Relaxed structures: Pm-3m RuAl(111) on F-43m ZnS(111)A

3 cells of RuAl(111) on 4 of ZnS(111)A, with [11-2] along [10-1]; the film is strained by +4.1% and +4.1% in the plane and −2.0% along its normal. The learned potential PET-MAD placed the film on the substrate, for up to three pairs of terminations. DFT then relaxed up to 6 Å on each side of the interface, with the rest of the substrate held and the rest of the film rigid, and the same atoms of each slab alone.

The interface (21 Al, 21 Ru, 32 S and 32 Zn atoms), relaxed in r2SCAN+rVV10:
106
Lattice="7.595 0 0 -3.7975 6.5775 0 0 0 50.4" pbc="T T F"
Zn -0.002 6.574 7.667
S 3.798 4.388 8.4
S 1.969 1.057 8.485
S 5.622 1.058 8.477
S 0.003 4.468 8.498
Zn -0.002 2.191 9.069
Zn 3.796 2.352 9.381
Zn -2.036 5.405 9.386
Zn 2.04 5.409 9.383
S 0 2.194 11.476
S 3.797 2.2 11.679
S -1.904 5.479 11.685
S 1.905 5.481 11.681
Zn 0.001 0.033 12.395
Zn 3.798 0.003 12.401
Zn -1.873 3.274 12.394
Zn 1.873 3.276 12.393
S 0 0 14.72
S 3.798 0 14.72
S -1.899 3.289 14.72
S 1.899 3.289 14.72
Zn 1.899 1.096 15.495
Zn 5.696 1.096 15.495
Zn 0 4.385 15.495
Zn 3.797 4.385 15.495
S 1.899 1.096 17.821
S 5.696 1.096 17.821
S 0 4.385 17.821
S 3.797 4.385 17.821
Zn 0 2.192 18.596
Zn 3.797 2.192 18.596
Zn -1.899 5.481 18.596
Zn 1.899 5.481 18.596
S 0 2.192 20.922
S 3.797 2.192 20.922
S -1.899 5.481 20.922
S 1.899 5.481 20.922
Zn 0 0 21.697
Zn 3.798 0 21.697
Zn -1.899 3.289 21.697
Zn 1.899 3.289 21.697
S 0 0 24.022
S 3.798 0 24.022
S -1.899 3.289 24.022
S 1.899 3.289 24.022
Zn 1.899 1.096 24.797
Zn 5.696 1.096 24.797
Zn 0 4.385 24.797
Zn 3.797 4.385 24.797
S 1.894 1.032 27.116
S 5.757 1.125 27.114
S 3.743 4.425 27.115
S 0.004 4.388 27.152
Zn 3.8 2.195 27.67
Zn 0.064 2.208 27.961
Zn -1.916 5.42 27.96
Zn 1.857 5.533 27.964
S 3.786 2.198 29.985
S 0.383 2.202 30.28
S -2.096 5.128 30.277
S 1.691 5.837 30.281
Zn 2.706 0.337 31.088
Zn 5.931 2.216 31.107
Zn 2.691 4.047 31.092
Ru 7.586 0.006 31.773
Ru -0.007 4.393 31.776
Ru 3.772 2.194 32.338
Al 1.097 2.199 32.893
Al -2.46 4.522 32.893
Al 1.344 6.455 32.893
Ru 2.585 0.102 33.609
Ru 6.222 2.2 33.62
Ru 2.586 4.298 33.611
Al -0.002 0.007 34.419
Al 0 4.393 34.42
Al 3.806 2.201 34.76
Ru 1.207 2.2 35.374
Ru -2.501 4.447 35.374
Ru 1.296 6.532 35.375
Al 2.545 0.034 36.183
Al 6.305 2.202 36.185
Al 2.545 4.37 36.183
Ru -0.001 0.009 36.995
Ru -0.001 4.395 36.995
Ru 3.798 2.202 37.115
Al 5.062 0.009 37.892
Al 1.264 2.201 37.892
Al -2.533 4.394 37.892
Ru 2.531 0.007 38.728
Ru -1.266 2.2 38.728
Ru 2.531 4.392 38.728
Al -0.001 0.008 39.583
Al 3.797 2.2 39.583
Al -0.001 4.393 39.583
Ru 5.062 0.007 40.378
Ru 1.265 2.2 40.378
Ru -2.533 4.392 40.378
Al 2.534 0.01 41.258
Al -1.263 2.202 41.258
Al 2.534 4.395 41.258
Ru 0.004 0.008 42.111
Ru 3.801 2.201 42.111
Ru 0.004 4.393 42.111
Al 5.068 0.009 42.787
Al 1.271 2.202 42.787
Al -2.527 4.394 42.787

The strained slab of Pm-3m RuAl(111) alone (21 Al and 21 Ru atoms), relaxed in r2SCAN+rVV10:
42
Lattice="7.595 0 0 -3.7975 6.5775 0 0 0 24" pbc="T T F"
Ru 6.729 0.162 6.746
Ru 2.257 1.968 6.747
Ru -1.542 4.937 6.747
Al 4.087 0.159 7.24
Al -0.223 2.647 7.24
Al 3.578 4.256 7.238
Ru 1.218 0.166 7.873
Ru 5.008 2.354 8.074
Ru 1.217 4.543 8.074
Al 6.202 0.161 9.075
Al 2.519 2.42 9.077
Al -1.279 4.48 9.075
Ru 3.724 0.159 9.8
Ru -0.042 2.334 9.8
Ru 3.758 4.566 9.799
Al 1.215 0.161 10.614
Al 5.011 2.353 10.619
Al 1.215 4.546 10.619
Ru 6.278 0.161 11.505
Ru 2.48 2.352 11.506
Ru -1.317 4.545 11.505
Al 3.744 0.158 12.33
Al -0.053 2.351 12.33
Al 3.745 4.543 12.33
Ru 1.214 0.157 13.166
Ru 5.011 2.35 13.166
Ru 1.214 4.542 13.166
Al 6.277 0.157 14.021
Al 2.479 2.35 14.021
Al -1.319 4.543 14.021
Ru 3.745 0.157 14.816
Ru -0.053 2.349 14.816
Ru 3.745 4.542 14.816
Al 1.217 0.16 15.697
Al 5.014 2.352 15.697
Al 1.217 4.545 15.697
Ru 6.281 0.158 16.55
Ru 2.484 2.35 16.55
Ru -1.314 4.543 16.55
Al 3.751 0.159 17.226
Al -0.047 2.352 17.226
Al 3.751 4.544 17.226

The interface (21 Al, 21 Ru, 32 S and 32 Zn atoms), relaxed in r2SCAN+rVV10:
106
Lattice="7.595 0 0 -3.7975 6.5775 0 0 0 50.4" pbc="T T F"
S 1.9 1.062 7.653
S -0.032 4.409 7.656
S 3.834 4.409 7.655
Zn -1.897 5.488 8.528
Zn 0.385 2.419 8.588
Zn 3.415 2.419 8.585
Zn 1.9 5.043 8.586
S 3.81 2.186 10.85
S -0.017 2.185 10.851
S -1.898 5.483 10.874
S 1.898 5.5 10.85
Zn -1.901 3.311 11.63
Zn 1.896 3.291 11.642
Zn -3.78 6.568 11.63
Zn -0.018 6.57 11.63
S 0 0 13.959
S 3.798 0 13.959
S -1.899 3.289 13.959
S 1.899 3.289 13.959
Zn 1.899 1.096 14.734
Zn 5.696 1.096 14.734
Zn 0 4.385 14.734
Zn 3.797 4.385 14.734
S 1.899 1.096 17.059
S 5.696 1.096 17.059
S 0 4.385 17.059
S 3.797 4.385 17.059
Zn 0 2.192 17.835
Zn 3.797 2.192 17.835
Zn -1.899 5.481 17.835
Zn 1.899 5.481 17.835
S 0 2.192 20.16
S 3.797 2.192 20.16
S -1.899 5.481 20.16
S 1.899 5.481 20.16
Zn 0 0 20.935
Zn 3.798 0 20.935
Zn -1.899 3.289 20.935
Zn 1.899 3.289 20.935
S 0 0 23.261
S 3.798 0 23.261
S -1.899 3.289 23.261
S 1.899 3.289 23.261
Zn 1.899 1.096 24.036
Zn 5.696 1.096 24.036
Zn 0 4.385 24.036
Zn 3.797 4.385 24.036
S 5.628 1.161 26.308
S 1.908 1.02 26.383
S 0.006 4.369 26.372
S 3.813 4.394 26.376
Zn 1.904 5.561 26.998
Zn -0.015 2.123 27.058
Zn 3.741 2.211 27.165
Zn -1.877 5.414 27.306
S -0.061 2.081 29.329
S 2.09 5.71 29.297
Zn 1.723 3.454 29.458
S 3.731 2.251 29.574
S -1.881 5.399 29.672
Zn 0.045 6.552 30.089
Zn 0.769 0.444 30.941
Zn 5.655 2.407 30.969
S 1.141 4.287 31.699
Ru 2.147 6.324 31.841
Ru -1.023 4.675 31.932
Ru 2.473 2.534 31.972
Al 3.701 0.296 32.94
Al -0.081 2.288 32.93
Al 3.884 4.575 32.866
Ru 1.206 0.191 33.522
Ru 5.038 2.379 33.53
Ru 1.226 4.531 33.829
Al 6.275 0.169 34.45
Al 2.505 2.349 34.534
Al -1.325 4.567 34.502
Ru 3.745 0.164 35.377
Ru -0.068 2.335 35.38
Ru 3.755 4.557 35.352
Al 1.214 0.164 36.149
Al 5.009 2.363 36.146
Al 1.211 4.524 36.303
Ru 6.28 0.165 37.009
Ru 2.489 2.34 37.042
Ru -1.329 4.545 37.031
Al 3.743 0.156 37.889
Al -0.055 2.349 37.889
Al 3.743 4.541 37.889
Ru 1.212 0.155 38.725
Ru 5.01 2.347 38.725
Ru 1.212 4.54 38.725
Al 6.275 0.155 39.58
Al 2.477 2.348 39.58
Al -1.32 4.54 39.58
Ru 3.743 0.155 40.375
Ru -0.054 2.347 40.375
Ru 3.743 4.54 40.375
Al 1.215 0.157 41.256
Al 5.013 2.35 41.256
Al 1.215 4.542 41.256
Ru 6.28 0.155 42.108
Ru 2.482 2.348 42.108
Ru -1.315 4.54 42.108
Al 3.749 0.157 42.785
Al -0.048 2.349 42.785
Al 3.749 4.542 42.785

The interface (21 Al, 21 Ru, 32 S and 32 Zn atoms), relaxed in r2SCAN+rVV10:
106
Lattice="7.595 0 0 -3.7975 6.5775 0 0 0 50.4" pbc="T T F"
S 1.9 1.062 7.503
S -0.032 4.409 7.506
S 3.834 4.409 7.504
Zn 0.385 2.419 8.437
Zn 3.415 2.419 8.435
Zn 1.9 5.043 8.436
Zn -1.897 5.488 8.378
S -0.017 2.185 10.701
S 3.81 2.186 10.7
S -1.898 5.483 10.723
S 1.898 5.5 10.7
Zn -1.901 3.311 11.479
Zn 1.896 3.291 11.492
Zn -3.78 6.568 11.48
Zn -0.018 6.57 11.479
S 0 0 13.808
S 3.798 0 13.808
S -1.899 3.289 13.808
S 1.899 3.289 13.808
Zn 1.899 1.096 14.584
Zn 5.696 1.096 14.584
Zn 0 4.385 14.584
Zn 3.797 4.385 14.584
S 1.899 1.096 16.909
S 5.696 1.096 16.909
S 0 4.385 16.909
S 3.797 4.385 16.909
Zn 0 2.192 17.684
Zn 3.797 2.192 17.684
Zn -1.899 5.481 17.684
Zn 1.899 5.481 17.684
S 0 2.192 20.01
S 3.797 2.192 20.01
S -1.899 5.481 20.01
S 1.899 5.481 20.01
Zn 0 0 20.785
Zn 3.798 0 20.785
Zn -1.899 3.289 20.785
Zn 1.899 3.289 20.785
S 0 0 23.11
S 3.798 0 23.11
S -1.899 3.289 23.11
S 1.899 3.289 23.11
Zn 1.899 1.096 23.886
Zn 5.696 1.096 23.886
Zn 0 4.385 23.886
Zn 3.797 4.385 23.886
S 1.859 1.092 26.216
S 5.695 1.093 26.181
S 0.016 4.416 26.216
S 3.816 4.35 26.216
Zn 3.795 2.141 26.972
Zn -0.043 2.215 26.972
Zn -1.901 5.478 27.019
Zn 1.939 5.502 26.973
S 3.742 1.955 29.294
S -0.18 2.349 29.294
S -1.904 5.476 29.339
S 2.12 5.547 29.295
Zn 1.894 3.283 29.495
Zn 0.387 0.395 30.373
Zn 5.145 3.426 30.376
Zn 0.144 6.029 30.374
S 1.894 3.28 31.906
Al 3.246 0.94 32.346
Al -0.811 3.28 32.345
Al 3.248 5.625 32.344
Ru 0.701 1.198 32.985
Ru 4.296 3.293 32.986
Ru 0.686 5.358 32.986
Al 5.692 1.091 33.885
Al -1.903 5.475 33.89
Al 1.894 3.282 34.201
Ru 3.184 1.06 34.756
Ru -0.676 3.279 34.756
Ru 3.174 5.511 34.754
Al 0.636 1.1 35.582
Al 4.415 3.286 35.583
Al 0.633 5.466 35.582
Ru 5.694 1.093 36.447
Ru -1.902 5.478 36.448
Ru 1.895 3.286 36.559
Al 3.175 1.077 37.279
Al -0.657 3.286 37.279
Al 3.172 5.5 37.278
Ru 0.63 1.096 38.139
Ru 4.428 3.288 38.139
Ru 0.631 5.481 38.139
Al 5.695 1.095 39.021
Al 1.897 3.288 39.021
Al -1.9 5.48 39.021
Ru 3.165 1.095 39.8
Ru -0.632 3.288 39.8
Ru 3.165 5.48 39.8
Al 0.633 1.096 40.581
Al 4.43 3.288 40.581
Al 0.633 5.481 40.581
Ru 5.695 1.094 41.646
Ru 1.898 3.286 41.646
Ru -1.9 5.479 41.646
Al 3.164 1.091 42.325
Al -0.634 3.283 42.325
Al 3.164 5.475 42.325
Ru 0.636 1.083 42.928
Ru 4.434 3.276 42.928
Ru 0.636 5.468 42.928

The strained slab of Pm-3m RuAl(111) alone (21 Al and 21 Ru atoms), relaxed in r2SCAN+rVV10:
42
Lattice="7.595 0 0 -3.7975 6.5775 0 0 0 24" pbc="T T F"
Al 3.161 1.091 6.747
Al -0.638 3.283 6.747
Al 3.16 5.476 6.747
Ru 0.628 1.089 7.394
Ru 4.425 3.281 7.394
Ru 0.628 5.473 7.394
Al 5.691 1.089 8.264
Al 1.894 3.281 8.264
Al -1.903 5.474 8.264
Ru 3.16 1.087 9.135
Ru -0.638 3.28 9.134
Ru 3.16 5.472 9.135
Al 0.629 1.089 9.923
Al 4.426 3.281 9.923
Al 0.629 5.474 9.923
Ru 5.692 1.088 10.783
Ru 1.895 3.281 10.783
Ru -1.902 5.473 10.783
Al 3.16 1.087 11.626
Al -0.637 3.28 11.626
Al 3.16 5.473 11.626
Ru 0.628 1.087 12.47
Ru 4.426 3.28 12.47
Ru 0.628 5.472 12.47
Al 5.692 1.087 13.352
Al 1.895 3.279 13.352
Al -1.903 5.472 13.352
Ru 3.163 1.087 14.131
Ru -0.635 3.279 14.131
Ru 3.163 5.472 14.131
Al 0.63 1.087 14.911
Al 4.428 3.28 14.911
Al 0.63 5.473 14.911
Ru 5.693 1.085 15.976
Ru 1.896 3.278 15.976
Ru -1.902 5.47 15.976
Al 3.161 1.082 16.656
Al -0.636 3.275 16.656
Al 3.161 5.467 16.656
Ru 0.634 1.075 17.259
Ru 4.431 3.267 17.259
Ru 0.634 5.46 17.259
